Relaxed structures: Fm-3m Co(111) on P63/mmc Zr3Al3C5(0001)

7 cells of Co(111) on 4 of Zr3Al3C5(0001), with [3-1-2] along [11-20]; the film is strained by +2.1% and +2.1% in the plane and −2.3% along its normal. The learned potential PET-MAD placed the film on the substrate, for up to three pairs of terminations. DFT then relaxed up to 6 Å on each side of the interface, with the rest of the substrate held and the rest of the film rigid, and the same atoms of each slab alone.

The interface (Al12C20Co42Zr12), relaxed in r2SCAN+rVV10:
86
Lattice="6.6886 0 0 -3.3443 5.7924 0 0 0 38.4" pbc="T T F"
Al 1.669 2.894 7.149
Al 5.013 2.894 7.149
Al -0.003 5.79 7.149
Al 3.341 5.79 7.149
C 1.669 0.963 7.35
C 5.013 0.963 7.35
C -0.003 3.859 7.35
C 3.341 3.859 7.35
Al 1.674 0.967 9.316
Al 5.018 0.967 9.316
Al 0.002 3.863 9.316
Al 3.346 3.863 9.316
C 0.001 0.001 10.197
C 3.346 0.001 10.197
C -1.671 2.897 10.197
C 1.673 2.897 10.197
Zr 0 1.931 11.621
Zr 3.344 1.931 11.621
Zr -1.672 4.827 11.621
Zr 1.672 4.827 11.621
C 1.672 0.965 12.875
C 5.016 0.965 12.875
C 0 3.862 12.875
C 3.344 3.862 12.875
Zr -1.671 2.894 14.266
Zr 1.674 2.895 14.267
Zr -3.343 5.79 14.268
Zr 0.002 5.791 14.271
C 0.002 1.927 15.632
C 3.346 1.926 15.632
C -1.67 4.827 15.633
C 1.671 4.824 15.629
Zr 1.668 0.962 16.933
Zr 5.021 0.969 16.933
Zr 0.003 3.854 16.934
Zr 3.347 3.855 16.935
C 0.004 0.002 18.379
C 1.677 2.898 18.368
C 5.014 2.883 18.373
C 0.005 5.778 18.414
Al 0.007 1.921 19.221
Al 3.313 1.915 19.225
Al -1.652 4.809 19.233
Al 1.686 4.84 19.226
Co 6.002 0.504 21.348
Co 0.193 5.528 21.257
Co 1.649 1.372 21.382
Co -0.282 3.044 21.428
Co 2.151 3.801 21.423
Co 4.093 2.221 21.481
Co -2.18 4.649 21.537
Co 4.535 0.779 23.325
Co 0.226 1.62 23.34
Co 0.695 4.136 23.335
Co 2.619 2.452 23.377
Co -1.672 3.284 23.433
Co 3.062 4.944 23.389
Co -1.173 5.787 23.351
Co 0.717 0.25 25.366
Co 3.106 1.081 25.371
Co 5.488 1.889 25.374
Co 1.179 2.737 25.361
Co 3.57 3.562 25.383
Co -0.719 4.393 25.38
Co 1.658 5.215 25.379
Co 5.966 0.525 27.366
Co 1.666 1.352 27.366
Co 4.055 2.18 27.366
Co -0.245 3.007 27.366
Co 2.144 3.835 27.366
Co -2.156 4.662 27.366
Co 0.233 5.49 27.366
Co 4.533 0.8 29.341
Co 0.233 1.628 29.341
Co 2.622 2.455 29.341
Co -1.678 3.283 29.341
Co 0.711 4.11 29.341
Co 3.099 4.938 29.341
Co -1.2 5.765 29.341
Co 0.711 0.249 31.317
Co 3.099 1.076 31.317
Co 5.488 1.904 31.317
Co 1.188 2.731 31.317
Co 3.577 3.559 31.317
Co -0.723 4.386 31.317
Co 1.666 5.214 31.317

The strained slab of Fm-3m Co(111) alone (Co42), relaxed in r2SCAN+rVV10:
42
Lattice="6.6886 0 0 -3.3443 5.7924 0 0 0 23.04" pbc="T T F"
Co 5.956 0.521 6.588
Co 1.657 1.348 6.588
Co 4.045 2.176 6.588
Co -0.255 3.003 6.588
Co 2.134 3.831 6.588
Co -2.166 4.658 6.588
Co 0.223 5.486 6.588
Co 4.525 0.795 8.5
Co 0.225 1.623 8.5
Co 2.614 2.45 8.5
Co -1.686 3.278 8.5
Co 0.703 4.105 8.5
Co 3.091 4.933 8.5
Co -1.209 5.76 8.5
Co 0.708 0.246 10.52
Co 3.097 1.074 10.52
Co 5.486 1.901 10.52
Co 1.186 2.729 10.52
Co 3.575 3.557 10.52
Co -0.725 4.384 10.52
Co 1.663 5.211 10.52
Co 5.964 0.523 12.508
Co 1.664 1.35 12.508
Co 4.053 2.178 12.508
Co -0.247 3.005 12.508
Co 2.142 3.833 12.508
Co -2.158 4.66 12.508
Co 0.23 5.488 12.508
Co 4.53 0.799 14.484
Co 0.231 1.626 14.484
Co 2.619 2.454 14.484
Co -1.681 3.281 14.484
Co 0.708 4.109 14.484
Co 3.097 4.936 14.484
Co -1.203 5.764 14.484
Co 0.708 0.247 16.459
Co 3.097 1.075 16.459
Co 5.486 1.902 16.459
Co 1.186 2.729 16.459
Co 3.575 3.557 16.459
Co -0.725 4.384 16.459
Co 1.664 5.212 16.459

The interface (Al12C20Co42Zr12), relaxed in r2SCAN+rVV10:
86
Lattice="6.6886 0 0 -3.3443 5.7924 0 0 0 38.4" pbc="T T F"
Al 0.001 1.932 7.463
Al 3.345 1.932 7.463
Al -1.671 4.829 7.463
Al 1.673 4.829 7.463
C 0.002 0 7.899
C 3.346 0 7.899
C -1.671 2.896 7.899
C 1.674 2.896 7.899
Zr 1.67 0.966 9.682
Zr 5.015 0.966 9.682
Zr -0.002 3.862 9.682
Zr 3.343 3.862 9.682
C -0.001 1.929 10.891
C 3.343 1.929 10.891
C -1.673 4.826 10.891
C 1.671 4.826 10.891
Zr 0 0 12.29
Zr 3.344 0 12.29
Zr -1.672 2.896 12.29
Zr 1.672 2.896 12.29
C 1.672 0.965 13.674
C 5.016 0.965 13.674
C 0 3.862 13.674
C 3.344 3.862 13.674
Zr 0 1.932 14.894
Zr 3.342 1.93 14.899
Zr -1.672 4.827 14.901
Zr 1.67 4.83 14.898
C -0.004 0.014 16.459
C 3.346 0.002 16.539
C -1.658 2.896 16.464
C 1.662 2.884 16.453
Al 3.337 3.862 17.101
Al 1.651 0.968 17.166
Al 5.029 0.986 17.164
Al 0.014 3.845 17.165
Al 3.35 0.006 19.016
Al -1.69 2.948 19.045
C 3.338 3.863 19.017
Al 1.713 2.886 19.074
Al 3.311 5.758 19.058
C 1.656 0.944 19.221
C 5.012 0.998 19.218
C 0.021 3.861 19.217
Co 2.782 1.428 21.132
Co 3.332 3.885 21.066
Co -0.949 4.655 21.123
Co 1.487 5.609 21.139
Co 0.592 0.651 21.251
Co 5.236 2.108 21.26
Co 0.831 3.163 21.265
Co 3.335 0.035 23.062
Co 3.795 2.54 23.105
Co 1.926 4.182 23.11
Co -2.412 4.982 23.1
Co 5.732 0.837 23.161
Co 1.445 1.72 23.155
Co -0.523 3.363 23.163
Co 1.908 0.311 25.12
Co 4.286 1.144 25.123
Co 2.384 2.808 25.139
Co -1.927 3.626 25.138
Co 0.474 4.463 25.124
Co 2.867 5.276 25.14
Co -0.006 1.973 25.15
Co 0.47 0.593 27.126
Co 2.859 1.421 27.126
Co 5.247 2.248 27.126
Co 0.948 3.075 27.126
Co 3.336 3.903 27.126
Co -0.963 4.731 27.126
Co 1.425 5.558 27.126
Co 3.336 0.041 29.102
Co 5.725 0.869 29.102
Co 1.425 1.696 29.102
Co 3.814 2.524 29.102
Co -0.486 3.351 29.102
Co 1.903 4.179 29.102
Co -2.397 5.006 29.102
Co 1.903 0.317 31.077
Co 4.292 1.145 31.077
Co -0.008 1.972 31.077
Co 2.381 2.8 31.077
Co -1.919 3.627 31.077
Co 0.47 4.455 31.077
Co 2.859 5.282 31.077
